Relaxed point defects in CdBeSe2 (Pna21)

Each is one defect in a periodic cell, named by the atoms that it adds and removes. Nearby atoms may have rearranged, and its site needn't be the most stable one. Unless it was free, the lattice is the bulk crystal's, which may come from another functional.

Ti in place of one Cd atom (Be16Cd15Se32Ti, charge +2), loosely relaxed in r2SCAN:
64
Lattice="-6.7872 -8.0318 6.525 6.7872 -8.0318 6.525 -6.7872 8.0318 6.525" pbc="T T T"
Cd -0.606 -0.985 3.332
Se -2.636 2.784 3.861
Se 0.357 -3.231 4.283
Se -3.039 -0.796 4.284
Cd 0.592 -7.045 6.49
Cd 3.93 -5.029 6.488
Cd -2.775 -4.926 6.494
Be -6.266 -2.97 6.467
Be 0.484 -3.021 6.53
Be -2.906 -0.996 6.531
Cd -6.196 0.997 6.535
Cd -2.727 2.998 6.512
Be -6.219 4.996 6.497
Ti -6.148 -7.038 6.58
Se -4.151 -2.778 7.162
Se -0.734 -1.222 7.162
Se -3.916 -7.252 7.478
Se -7.063 -4.957 7.481
Se -3.757 0.795 7.536
Se -7.168 3.279 7.539
Se 3.015 -7.241 7.558
Se -0.38 -4.821 7.551
Cd 2.801 -11.062 9.754
Cd -4.008 -11.047 9.785
Cd -0.611 -8.979 9.779
Be 2.902 -7.026 9.804
Be -7.271 -5.06 9.849
Be -0.492 -5.044 9.795
Cd -4.008 -3.029 9.803
Cd -7.356 -0.987 9.771
Cd -0.648 -1.041 9.786
Be -3.889 1.023 9.766
Be -7.27 3.012 9.777
Be -3.912 -7.006 9.86
Se -6.049 -6.818 10.448
Se 0.75 -6.801 10.422
Se -2.66 -5.244 10.386
Se -6.042 1.234 10.386
Se -9.433 2.793 10.41
Se -2.66 2.802 10.398
Se 0.372 -11.231 10.793
Se -3.042 -8.808 10.808
Se -6.432 -3.241 10.814
Se 0.368 -3.236 10.809
Se -9.796 -0.825 10.791
Se -3.045 -0.767 10.805
Cd -2.806 -5.017 13.035
Be -9.692 -1.083 12.992
Be -2.955 -0.957 13.022
Be -2.912 -9.051 13.061
Cd -6.173 -7.054 13.089
Be -6.297 -2.996 13.064
Se -0.628 -1.052 13.626
Se -4.132 -10.845 13.662
Se -0.749 -9.291 13.668
Se -10.891 -2.83 13.665
Se -4.108 -2.767 13.651
Se -7.561 -1.203 13.67
Se -3.758 -7.255 14.122
Se -7.101 -4.809 14.128
Cd -4 -11.086 16.287
Be -3.789 -7.046 16.353
Be -7.327 -4.95 16.353
Se -6.041 -6.815 17.206

Ti in place of one Cd atom (Be16Cd15Se32Ti, atomic moments summing to 1.7 μB), loosely relaxed in r2SCAN:
64
Lattice="-6.7872 -8.0318 6.525 6.7872 -8.0318 6.525 -6.7872 8.0318 6.525" pbc="T T T"
Cd -0.616 -0.998 3.244
Se -2.648 2.795 3.879
Se 0.357 -3.228 4.289
Se -3.032 -0.785 4.289
Cd 0.612 -7.043 6.518
Cd -2.793 -5.005 6.522
Cd 4.023 -5.002 6.522
Be -6.293 -2.99 6.524
Be 0.487 -3.009 6.533
Be -2.897 -1.004 6.533
Cd -6.183 0.987 6.522
Cd -2.77 3.026 6.52
Be -6.291 5.014 6.524
Ti -6.17 -7.054 6.595
Se -4.132 -2.786 7.142
Se -0.736 -1.221 7.158
Se -3.76 -7.254 7.548
Se 3.038 -7.241 7.548
Se -7.118 -4.808 7.544
Se -0.368 -4.807 7.549
Se -3.753 0.791 7.547
Se -7.153 3.227 7.548
Cd -4.003 -11.059 9.782
Cd 2.786 -11.06 9.785
Cd -0.609 -9.01 9.783
Be -3.877 -7.02 9.797
Be 2.907 -7.021 9.791
Be -7.277 -5.02 9.79
Be -0.49 -5.028 9.791
Cd -3.999 -3.028 9.78
Cd -7.389 -0.987 9.785
Cd -0.59 -0.959 9.799
Be -3.881 1.013 9.79
Be -7.277 3.006 9.792
Se -6.047 -6.814 10.397
Se 0.746 -6.806 10.408
Se -2.651 -5.237 10.408
Se -6.043 1.225 10.404
Se -9.437 2.795 10.408
Se -2.652 2.796 10.407
Se 0.355 -11.25 10.809
Se -3.036 -8.82 10.815
Se -6.424 -3.229 10.815
Se 0.356 -3.227 10.807
Se -9.818 -0.791 10.809
Se -3.035 -0.786 10.807
Cd -6.18 -7.052 13.033
Cd -2.795 -5.007 13.049
Be -9.685 -1.019 13.048
Be -2.909 -9.044 13.061
Be -6.298 -3.008 13.059
Be -2.915 -1.012 13.05
Se -4.132 -10.837 13.668
Se -0.746 -9.252 13.675
Se -10.917 -2.804 13.666
Se -4.136 -2.793 13.673
Se -7.528 -1.22 13.673
Se -0.739 -1.218 13.655
Se -3.762 -7.248 14.084
Se -7.132 -4.813 14.082
Cd -4.005 -11.064 16.306
Be -3.889 -7.02 16.332
Be -7.273 -5.03 16.331
Se -6.038 -6.798 17.008

Ti in place of one Cd atom (Be16Cd15Se32Ti, charge -2, atomic moments summing to 1.6 μB), loosely relaxed in r2SCAN:
64
Lattice="-6.7872 -8.0318 6.525 6.7872 -8.0318 6.525 -6.7872 8.0318 6.525" pbc="T T T"
Cd -0.6 -1.005 3.216
Se -2.635 2.8 3.862
Se 0.377 -3.236 4.266
Se -3.029 -0.774 4.269
Cd -3.935 -5.093 6.143
Be 0.408 -3.081 6.548
Be -2.91 -0.941 6.532
Cd -6.165 0.974 6.494
Cd -2.726 3.021 6.502
Be -6.274 5.04 6.48
Ti -5.914 -6.976 6.635
Cd 0.511 -6.924 6.562
Cd 4.049 -4.994 6.577
Be -6.287 -2.934 6.59
Se -0.763 -1.227 7.107
Se -4.174 -2.583 7.231
Se 2.999 -7.244 7.526
Se -7.109 -4.782 7.545
Se -0.616 -4.78 7.496
Se -7.094 3.239 7.493
Se -3.737 0.85 7.554
Se -3.589 -7.457 7.724
Be -0.51 -5.009 9.705
Cd -0.554 -0.902 9.746
Be -7.214 3.003 9.731
Cd -3.979 -11.065 9.781
Cd 2.832 -11.099 9.792
Cd -0.605 -9.025 9.771
Be 2.907 -7.019 9.763
Be -7.26 -5.018 9.762
Cd -3.951 -3.054 9.788
Cd -7.374 -0.982 9.828
Be -3.848 1.017 9.811
Be -3.845 -7.099 9.852
Se -9.341 2.785 10.29
Se -6.035 -6.819 10.409
Se 0.744 -6.79 10.377
Se -6.007 1.226 10.415
Se -2.615 2.802 10.437
Se -2.65 -5.265 10.456
Se 0.394 -11.226 10.845
Se -6.398 -3.242 10.821
Se 0.346 -3.215 10.771
Se -3.008 -0.789 10.81
Se -3.01 -8.87 10.898
Se -9.802 -0.788 10.855
Cd -6.207 -7.065 13.038
Be -2.855 -0.98 13.046
Be -2.946 -9.08 13.115
Cd -2.769 -5.035 13.091
Be -6.232 -3.029 13.064
Be -9.626 -1.106 13.12
Se -0.673 -1.158 13.633
Se -4.191 -10.865 13.689
Se -0.786 -9.223 13.718
Se -10.889 -2.864 13.659
Se -4.075 -2.787 13.672
Se -7.444 -1.256 13.655
Se -3.795 -7.269 14.082
Se -7.093 -4.809 14.11
Cd -4 -11.044 16.321
Be -3.863 -6.995 16.334
Be -7.222 -5.032 16.372
Se -6.004 -6.801 17.022

Ti in place of one Cd atom (Be16Cd15Se32Ti, charge -4, atomic moments summing to 1.5 μB), loosely relaxed in r2SCAN:
64
Lattice="-6.7872 -8.0318 6.525 6.7872 -8.0318 6.525 -6.7872 8.0318 6.525" pbc="T T T"
Cd -0.535 -0.982 3.142
Se -2.59 2.751 3.795
Se -2.976 -0.784 4.248
Se 0.33 -3.25 4.255
Cd -3.776 -5.143 6.175
Ti -5.713 -7.088 6.34
Cd 0.535 -6.923 6.446
Cd -2.767 3.025 6.392
Be -6.235 5.021 6.414
Be 0.431 -3.095 6.54
Be -2.872 -0.953 6.523
Cd -6.147 0.904 6.464
Cd 4.123 -4.978 6.627
Be -6.276 -3.007 6.557
Se -0.735 -1.242 7.145
Se -4.135 -2.622 7.181
Se -7.042 3.202 7.445
Se 3.013 -7.259 7.485
Se -7 -4.936 7.517
Se -0.599 -4.814 7.481
Se -3.711 0.847 7.529
Se -3.717 -7.452 7.968
Cd -0.602 -8.989 9.713
Be 2.954 -7.036 9.73
Be -0.431 -4.992 9.714
Be -7.169 2.952 9.686
Cd 2.832 -11.075 9.78
Cd -4.022 -11.005 9.847
Be -7.191 -5.086 9.781
Cd -3.91 -3.049 9.757
Cd -0.473 -0.976 9.82
Be -3.914 1.021 9.795
Cd -7.929 -1.243 9.899
Be -3.832 -7.041 10.039
Se -9.321 2.826 10.228
Se 0.791 -6.802 10.343
Se -6.091 1.101 10.32
Se -2.71 2.84 10.445
Se -6.019 -6.863 10.539
Se -2.57 -5.227 10.529
Se 0.554 -3.254 10.706
Se 0.378 -11.201 10.788
Se -6.272 -3.332 10.798
Se -2.98 -0.776 10.778
Se -2.959 -8.85 10.955
Se -10.774 -0.449 11.42
Be -6.239 -3.016 12.985
Be -2.832 -0.993 13.016
Be -2.871 -9.143 13.15
Cd -6.169 -7.047 13.165
Cd -2.759 -5.063 13.168
Be -9.74 -1.024 13.265
Se -0.695 -9.273 13.648
Se -7.496 -1.216 13.575
Se -0.638 -1.172 13.554
Se -4.184 -10.894 13.689
Se -10.884 -2.9 13.736
Se -4.082 -2.783 13.656
Se -7.163 -4.74 14.036
Se -3.747 -7.322 14.175
Be -7.388 -4.886 16.261
Cd -3.497 -10.696 16.361
Be -3.988 -6.878 16.453
Se -6.238 -6.62 16.831

Ti in place of one Cd atom (Be16Cd15Se32Ti, charge -3, atomic moments summing to 2.1 μB), loosely relaxed in r2SCAN:
64
Lattice="-6.7872 -8.0318 6.525 6.7872 -8.0318 6.525 -6.7872 8.0318 6.525" pbc="T T T"
Cd -0.558 -0.98 3.132
Se -2.596 2.753 3.803
Se -2.985 -0.79 4.247
Se 0.295 -3.248 4.266
Ti -5.704 -7.017 6.336
Cd 0.576 -6.98 6.442
Cd -3.192 -5.16 6.443
Cd -2.791 3.019 6.403
Be -6.257 5.03 6.438
Be 0.439 -3.058 6.528
Be -6.289 -3.019 6.52
Be -2.873 -0.985 6.515
Cd -6.173 0.937 6.474
Cd 4.125 -4.983 6.595
Se -4.125 -2.72 7.13
Se -0.739 -1.239 7.172
Se 3.025 -7.254 7.493
Se -6.997 -4.919 7.508
Se -0.552 -4.825 7.482
Se -3.733 0.813 7.524
Se -7.093 3.216 7.494
Se -3.647 -7.367 7.922
Cd -0.609 -8.982 9.716
Be 2.948 -7.031 9.738
Be -0.441 -4.999 9.749
Cd -3.934 -3.024 9.747
Be -7.225 2.942 9.737
Cd 2.8 -11.065 9.784
Be -7.195 -5.082 9.783
Be -3.939 1.008 9.785
Cd -4.05 -11.027 9.861
Cd -7.925 -1.25 9.853
Cd -0.474 -0.987 9.855
Be -3.83 -7.005 10.027
Se 0.782 -6.805 10.349
Se -6.127 1.085 10.323
Se -9.403 2.806 10.333
Se -2.733 2.826 10.426
Se -6.016 -6.865 10.513
Se -2.578 -5.203 10.52
Se 0.555 -3.268 10.721
Se 0.347 -11.211 10.765
Se -6.282 -3.323 10.79
Se -2.988 -0.776 10.774
Se -2.981 -8.841 10.916
Se -10.795 -0.462 11.41
Be -6.248 -3.019 12.979
Be -2.828 -0.992 13.018
Be -2.873 -9.135 13.122
Cd -6.173 -7.051 13.142
Cd -2.784 -5.047 13.15
Be -9.742 -1.032 13.233
Se -0.622 -1.137 13.544
Se -0.69 -9.274 13.613
Se -7.506 -1.225 13.579
Se -4.179 -10.89 13.672
Se -4.089 -2.775 13.665
Se -10.905 -2.887 13.753
Se -7.179 -4.752 14.01
Se -3.745 -7.311 14.165
Be -7.413 -4.887 16.231
Cd -3.48 -10.704 16.344
Be -4.021 -6.913 16.424
Se -6.246 -6.602 16.822

Ti in place of one Cd atom (Be16Cd15Se32Ti, charge -1, atomic moments summing to 2.1 μB), loosely relaxed in r2SCAN:
64
Lattice="-6.7872 -8.0318 6.525 6.7872 -8.0318 6.525 -6.7872 8.0318 6.525" pbc="T T T"
Cd -0.622 -0.994 3.196
Se -2.64 2.798 3.861
Se 0.347 -3.221 4.271
Se -3.038 -0.774 4.274
Cd 0.556 -6.988 6.542
Cd -3.177 -5.085 6.454
Cd 4.065 -5.002 6.545
Be 0.428 -3.035 6.532
Be -2.908 -0.973 6.527
Cd -6.198 0.99 6.504
Cd -2.757 3.011 6.505
Be -6.299 5.052 6.498
Ti -5.877 -6.961 6.623
Be -6.304 -2.972 6.55
Se -0.758 -1.218 7.144
Se -4.163 -2.691 7.169
Se 3.012 -7.237 7.53
Se -7.095 -4.804 7.53
Se -0.556 -4.791 7.496
Se -3.768 0.813 7.542
Se -7.132 3.25 7.528
Se -3.569 -7.412 7.699
Be -0.527 -5.017 9.745
Cd -4.005 -11.066 9.784
Cd 2.786 -11.07 9.785
Cd -0.615 -9.015 9.771
Be 2.902 -7.013 9.769
Be -7.262 -5.021 9.758
Cd -3.989 -3.026 9.779
Cd -7.396 -0.986 9.807
Cd -0.568 -0.91 9.789
Be -3.879 1.017 9.793
Be -7.265 3.009 9.768
Be -3.855 -7.064 9.866
Se -6.041 -6.821 10.398
Se 0.732 -6.791 10.384
Se -2.665 -5.241 10.447
Se -6.042 1.228 10.411
Se -9.417 2.793 10.356
Se -2.645 2.799 10.411
Se 0.36 -11.236 10.822
Se -6.417 -3.236 10.809
Se 0.337 -3.221 10.779
Se -9.821 -0.793 10.839
Se -3.028 -0.78 10.803
Se -3.022 -8.858 10.875
Cd -6.199 -7.061 13.029
Be -2.864 -0.982 13.045
Be -2.938 -9.077 13.103
Cd -2.789 -5.024 13.086
Be -6.251 -3.036 13.053
Be -9.631 -1.111 13.076
Se -0.676 -1.13 13.614
Se -4.181 -10.867 13.677
Se -0.77 -9.242 13.698
Se -10.911 -2.847 13.662
Se -4.095 -2.785 13.668
Se -7.463 -1.265 13.658
Se -3.787 -7.266 14.085
Se -7.12 -4.817 14.086
Cd -4.011 -11.06 16.311
Be -3.901 -7.01 16.335
Be -7.256 -5.029 16.341
Se -6.022 -6.777 17.012

Ti in place of one Cd atom (Be16Cd15Se32Ti, charge +1, atomic moments summing to 0.9 μB), loosely relaxed in r2SCAN:
64
Lattice="-6.7872 -8.0318 6.525 6.7872 -8.0318 6.525 -6.7872 8.0318 6.525" pbc="T T T"
Cd -0.604 -0.985 3.278
Se -2.637 2.792 3.86
Se 0.356 -3.226 4.274
Se -3.028 -0.79 4.275
Cd 0.607 -7.043 6.497
Cd -2.776 -4.96 6.494
Cd 4 -5.02 6.497
Be -6.267 -2.981 6.485
Be 0.493 -3.015 6.522
Be -2.89 -0.996 6.523
Cd -6.184 0.989 6.518
Cd -2.742 3.017 6.508
Be -6.25 5.003 6.499
Ti -6.177 -7.06 6.595
Se -4.129 -2.776 7.142
Se -0.724 -1.217 7.153
Se -3.842 -7.228 7.513
Se 3.033 -7.239 7.544
Se -7.057 -4.871 7.503
Se -0.368 -4.812 7.539
Se -3.748 0.797 7.532
Se -7.159 3.251 7.532
Cd -4.002 -11.053 9.779
Cd 2.792 -11.06 9.764
Cd -0.608 -8.997 9.776
Be -3.891 -7.013 9.81
Be 2.911 -7.022 9.789
Be -7.27 -5.037 9.8
Be -0.488 -5.035 9.783
Cd -4 -3.03 9.781
Cd -7.374 -0.981 9.772
Cd -0.618 -0.998 9.782
Be -3.883 1.02 9.77
Be -7.276 3.009 9.774
Se -6.044 -6.81 10.411
Se 0.752 -6.804 10.404
Se -2.652 -5.24 10.391
Se -6.041 1.232 10.387
Se -9.438 2.793 10.398
Se -2.653 2.801 10.395
Se 0.363 -11.241 10.79
Se -3.038 -8.811 10.803
Se -6.429 -3.233 10.804
Se 0.364 -3.232 10.797
Se -9.81 -0.803 10.794
Se -3.039 -0.777 10.795
Cd -2.804 -5.015 13.037
Be -9.698 -1.039 13.013
Be -2.934 -0.985 13.025
Be -2.906 -9.046 13.053
Cd -6.172 -7.047 13.05
Be -6.302 -2.999 13.054
Se -0.687 -1.153 13.613
Se -4.118 -10.848 13.654
Se -0.743 -9.273 13.665
Se -10.901 -2.812 13.66
Se -4.123 -2.777 13.655
Se -7.551 -1.204 13.667
Se -3.764 -7.255 14.101
Se -7.111 -4.812 14.1
Cd -3.999 -11.073 16.288
Be -3.866 -7.033 16.348
Be -7.29 -5.011 16.345
Se -6.048 -6.808 17.106

Ti in place of one Cd atom (Be16Cd15Se32Ti, charge +2), relaxed in HSE06:
64
Lattice="-6.7872 -8.0318 6.525 6.7872 -8.0318 6.525 -6.7872 8.0318 6.525" pbc="T T T"
Cd -0.608 -0.979 3.336
Se -2.632 2.787 3.859
Se 0.351 -3.234 4.287
Se -3.046 -0.793 4.287
Cd 0.593 -7.046 6.489
Cd 3.936 -5.029 6.486
Cd -2.768 -4.918 6.487
Be -6.266 -2.965 6.462
Be 0.478 -3.017 6.533
Be -2.911 -0.999 6.533
Cd -6.19 0.998 6.535
Cd -2.722 2.997 6.512
Be -6.212 4.996 6.497
Ti -6.158 -7.037 6.567
Se -4.156 -2.781 7.156
Se -0.742 -1.219 7.161
Se -3.926 -7.258 7.483
Se -7.044 -4.958 7.486
Se -3.752 0.793 7.538
Se -7.16 3.282 7.541
Se 3.016 -7.238 7.561
Se -0.376 -4.818 7.554
Cd 2.794 -11.062 9.752
Cd -4.015 -11.043 9.784
Cd -0.619 -8.977 9.78
Be 2.905 -7.023 9.806
Be -0.488 -5.051 9.795
Cd -4.015 -3.03 9.802
Cd -7.36 -0.991 9.77
Cd -0.657 -1.048 9.791
Be -3.886 1.028 9.766
Be -7.262 3.007 9.778
Be -3.911 -7 9.873
Be -7.267 -5.071 9.859
Se 0.753 -6.807 10.419
Se -2.656 -5.237 10.381
Se -6.037 1.226 10.38
Se -9.424 2.799 10.402
Se -2.661 2.81 10.393
Se -6.042 -6.821 10.459
Se 0.365 -11.231 10.791
Se -3.047 -8.807 10.811
Se -6.437 -3.247 10.816
Se 0.363 -3.244 10.813
Se -9.797 -0.827 10.791
Se -3.058 -0.764 10.807
Cd -2.797 -5.014 13.035
Be -9.694 -1.089 12.988
Be -2.968 -0.953 13.021
Be -2.915 -9.056 13.064
Cd -6.166 -7.056 13.1
Be -6.302 -2.992 13.065
Se -4.113 -2.769 13.647
Se -0.631 -1.048 13.613
Se -4.136 -10.849 13.657
Se -0.752 -9.289 13.663
Se -10.888 -2.834 13.661
Se -7.566 -1.2 13.667
Se -3.745 -7.255 14.125
Se -7.097 -4.806 14.13
Cd -4.006 -11.087 16.287
Be -3.774 -7.044 16.355
Be -7.331 -4.949 16.353
Se -6.029 -6.811 17.204

Ti in place of one Cd atom (Be16Cd15Se32Ti, charge +1, atomic moments summing to 0.9 μB), relaxed in HSE06:
64
Lattice="-6.7872 -8.0318 6.525 6.7872 -8.0318 6.525 -6.7872 8.0318 6.525" pbc="T T T"
Cd -0.609 -0.984 3.279
Se -2.631 2.797 3.858
Se 0.352 -3.232 4.278
Se -3.036 -0.786 4.278
Cd 0.611 -7.044 6.497
Cd -2.772 -4.957 6.492
Cd 4.005 -5.018 6.498
Be -6.274 -2.983 6.488
Be 0.489 -3.01 6.524
Be -2.898 -1 6.524
Cd -6.177 0.99 6.518
Cd -2.738 3.019 6.509
Be -6.255 5.01 6.501
Ti -6.173 -7.065 6.585
Se -4.137 -2.78 7.136
Se -0.733 -1.214 7.145
Se -3.844 -7.23 7.517
Se 3.041 -7.24 7.546
Se -7.047 -4.877 7.504
Se -0.362 -4.809 7.543
Se -3.741 0.795 7.536
Se -7.15 3.255 7.535
Cd -4.006 -11.051 9.778
Cd 2.786 -11.06 9.763
Cd -0.615 -8.998 9.777
Be -3.887 -7.008 9.812
Be 2.915 -7.016 9.79
Be -7.265 -5.044 9.801
Be -0.483 -5.041 9.785
Cd -4.008 -3.031 9.78
Cd -7.381 -0.984 9.772
Cd -0.625 -1.001 9.784
Be -3.878 1.024 9.772
Be -7.27 3.003 9.775
Se -6.039 -6.815 10.406
Se 0.757 -6.81 10.399
Se -2.647 -5.236 10.388
Se -6.035 1.226 10.383
Se -9.432 2.797 10.391
Se -2.648 2.805 10.391
Se 0.358 -11.247 10.795
Se -3.044 -8.807 10.808
Se -6.434 -3.238 10.807
Se 0.36 -3.238 10.802
Se -9.817 -0.8 10.799
Se -3.048 -0.774 10.8
Cd -2.795 -5.014 13.038
Be -9.702 -1.04 13.016
Be -2.936 -0.987 13.028
Be -2.91 -9.049 13.056
Cd -6.166 -7.048 13.052
Be -6.306 -2.997 13.055
Se -4.128 -2.779 13.649
Se -0.69 -1.146 13.608
Se -4.124 -10.849 13.65
Se -0.746 -9.269 13.659
Se -10.906 -2.812 13.655
Se -7.555 -1.203 13.66
Se -3.754 -7.254 14.103
Se -7.107 -4.808 14.103
Cd -4.003 -11.073 16.29
Be -3.859 -7.029 16.348
Be -7.286 -5.016 16.346
Se -6.039 -6.809 17.101

Ti in place of one Cd atom (Be16Cd15Se32Ti, atomic moments summing to 1.7 μB), relaxed in HSE06:
64
Lattice="-6.7872 -8.0318 6.525 6.7872 -8.0318 6.525 -6.7872 8.0318 6.525" pbc="T T T"
Cd -0.62 -0.996 3.247
Se -2.641 2.8 3.876
Se 0.351 -3.232 4.292
Se -3.039 -0.781 4.293
Cd 0.618 -7.044 6.521
Cd -2.786 -5.005 6.522
Cd 4.027 -5.001 6.523
Be -6.302 -2.994 6.529
Be 0.484 -3.002 6.534
Be -2.904 -1.012 6.535
Cd -6.173 0.987 6.52
Cd -2.768 3.029 6.522
Be -6.3 5.023 6.529
Ti -6.175 -7.062 6.584
Se -4.141 -2.792 7.139
Se -0.743 -1.216 7.15
Se -3.768 -7.253 7.547
Se -7.108 -4.814 7.543
Se 3.048 -7.247 7.552
Se -0.357 -4.801 7.552
Se -3.743 0.786 7.553
Se -7.141 3.231 7.552
Cd -4.008 -11.06 9.783
Cd 2.778 -11.06 9.787
Cd -0.615 -9.013 9.783
Be -3.869 -7.015 9.791
Be 2.914 -7.015 9.793
Be -7.272 -5.022 9.784
Be -0.484 -5.031 9.793
Cd -4.004 -3.028 9.78
Cd -7.398 -0.986 9.786
Cd -0.597 -0.961 9.8
Be -3.875 1.016 9.794
Be -7.271 3 9.794
Se -6.04 -6.815 10.384
Se 0.752 -6.811 10.401
Se -2.644 -5.233 10.405
Se -6.036 1.219 10.403
Se -9.432 2.798 10.402
Se -2.642 2.799 10.403
Se 0.35 -11.259 10.815
Se -3.043 -8.814 10.818
Se -6.431 -3.233 10.817
Se 0.349 -3.23 10.814
Se -9.828 -0.784 10.815
Se -3.04 -0.783 10.815
Cd -6.174 -7.051 13.031
Be -2.912 -9.045 13.06
Cd -2.786 -5.006 13.05
Be -6.304 -3.005 13.058
Be -9.691 -1.015 13.054
Be -2.915 -1.02 13.055
Se -4.137 -10.835 13.665
Se -0.749 -9.248 13.668
Se -10.926 -2.8 13.664
Se -4.145 -2.796 13.668
Se -7.534 -1.219 13.666
Se -0.744 -1.212 13.65
Se -3.756 -7.25 14.085
Se -7.127 -4.809 14.083
Cd -4.009 -11.062 16.308
Be -3.888 -7.014 16.331
Be -7.265 -5.039 16.329
Se -6.032 -6.802 17.003

Ti in place of one Cd atom (Be16Cd15Se32Ti, charge -1, atomic moments summing to 2.2 μB), relaxed in HSE06:
64
Lattice="-6.7872 -8.0318 6.525 6.7872 -8.0318 6.525 -6.7872 8.0318 6.525" pbc="T T T"
Cd -0.62 -0.989 3.197
Se -2.632 2.8 3.861
Se 0.341 -3.225 4.276
Se -3.039 -0.771 4.277
Cd -3.26 -5.101 6.43
Cd 0.55 -6.976 6.547
Cd 4.06 -5.011 6.543
Be 0.416 -3.042 6.538
Be -2.912 -0.977 6.53
Cd -6.182 0.995 6.498
Cd -2.747 3.012 6.507
Be -6.308 5.063 6.502
Ti -5.873 -6.931 6.591
Be -6.308 -2.96 6.562
Se -0.761 -1.212 7.138
Se -4.174 -2.683 7.172
Se 3.016 -7.243 7.534
Se -7.084 -4.791 7.541
Se -0.577 -4.794 7.493
Se -7.121 3.254 7.529
Se -3.752 0.811 7.55
Se -3.599 -7.44 7.708
Be -0.523 -5.021 9.737
Cd -4.012 -11.068 9.783
Cd 2.788 -11.072 9.793
Cd -0.614 -9.021 9.774
Be 2.909 -7.01 9.772
Be -7.257 -5.018 9.763
Cd -3.99 -3.03 9.781
Cd -7.396 -0.984 9.81
Cd -0.582 -0.923 9.79
Be -3.868 1.023 9.8
Be -7.256 3.003 9.767
Be -3.851 -7.069 9.865
Se -9.405 2.796 10.339
Se -6.037 -6.822 10.39
Se 0.739 -6.797 10.373
Se -2.659 -5.243 10.436
Se -6.03 1.226 10.41
Se -2.628 2.802 10.41
Se 0.363 -11.248 10.835
Se -6.419 -3.238 10.82
Se 0.327 -3.224 10.785
Se -9.83 -0.788 10.846
Se -3.03 -0.776 10.814
Se -3.026 -8.859 10.878
Cd -6.185 -7.062 13.03
Be -2.939 -9.084 13.1
Cd -2.777 -5.021 13.079
Be -6.252 -3.021 13.058
Be -9.643 -1.116 13.089
Be -2.859 -0.99 13.053
Se -0.668 -1.11 13.603
Se -4.185 -10.876 13.675
Se -0.775 -9.226 13.692
Se -10.92 -2.858 13.658
Se -4.097 -2.789 13.668
Se -7.475 -1.257 13.657
Se -3.77 -7.271 14.085
Se -7.106 -4.808 14.085
Cd -4.016 -11.06 16.316
Be -3.889 -7.003 16.328
Be -7.241 -5.035 16.338
Se -6.014 -6.788 16.993

Ti in place of one Cd atom (Be16Cd15Se32Ti, charge -2, atomic moments summing to 1.7 μB), relaxed in HSE06:
64
Lattice="-6.7872 -8.0318 6.525 6.7872 -8.0318 6.525 -6.7872 8.0318 6.525" pbc="T T T"
Cd -0.602 -1 3.22
Se -2.63 2.8 3.866
Se 0.37 -3.24 4.273
Se -3.034 -0.771 4.275
Cd -3.939 -5.085 6.13
Be -2.914 -0.942 6.536
Cd -6.151 0.97 6.493
Cd -2.716 3.031 6.507
Be -6.282 5.049 6.484
Ti -5.93 -6.978 6.615
Cd 0.515 -6.925 6.56
Cd 4.044 -4.999 6.572
Be 0.41 -3.075 6.553
Be -6.291 -2.945 6.594
Se -0.765 -1.221 7.105
Se -4.189 -2.569 7.235
Se 3.009 -7.25 7.53
Se -0.594 -4.777 7.505
Se -7.079 3.241 7.491
Se -7.108 -4.786 7.556
Se -3.722 0.854 7.558
Se -3.622 -7.467 7.726
Be -0.498 -5.014 9.71
Cd -0.572 -0.916 9.75
Be -7.205 2.998 9.726
Cd -3.987 -11.065 9.779
Cd 2.827 -11.102 9.799
Cd -0.609 -9.031 9.774
Be -3.845 -7.098 9.848
Be 2.914 -7.017 9.766
Be -7.261 -5.016 9.768
Cd -3.957 -3.058 9.789
Cd -7.376 -0.984 9.826
Be -3.842 1.021 9.814
Se -9.331 2.788 10.26
Se -6.037 -6.82 10.4
Se 0.752 -6.8 10.373
Se -2.639 -5.266 10.446
Se -5.999 1.223 10.412
Se -2.605 2.804 10.433
Se -6.402 -3.246 10.829
Se 0.342 -3.215 10.777
Se -3.013 -0.783 10.822
Se 0.393 -11.241 10.851
Se -3.017 -8.866 10.898
Se -9.81 -0.781 10.859
Cd -6.19 -7.065 13.039
Be -2.94 -9.08 13.11
Cd -2.756 -5.033 13.09
Be -6.24 -3.013 13.066
Be -9.643 -1.1 13.131
Be -2.857 -0.993 13.054
Se -0.678 -1.151 13.628
Se -4.187 -10.862 13.686
Se -0.783 -9.22 13.707
Se -10.901 -2.864 13.656
Se -4.086 -2.794 13.67
Se -7.461 -1.248 13.656
Se -3.778 -7.274 14.085
Se -7.081 -4.8 14.107
Cd -4.001 -11.042 16.323
Be -3.861 -6.989 16.332
Be -7.214 -5.04 16.367
Se -6.007 -6.812 17.007
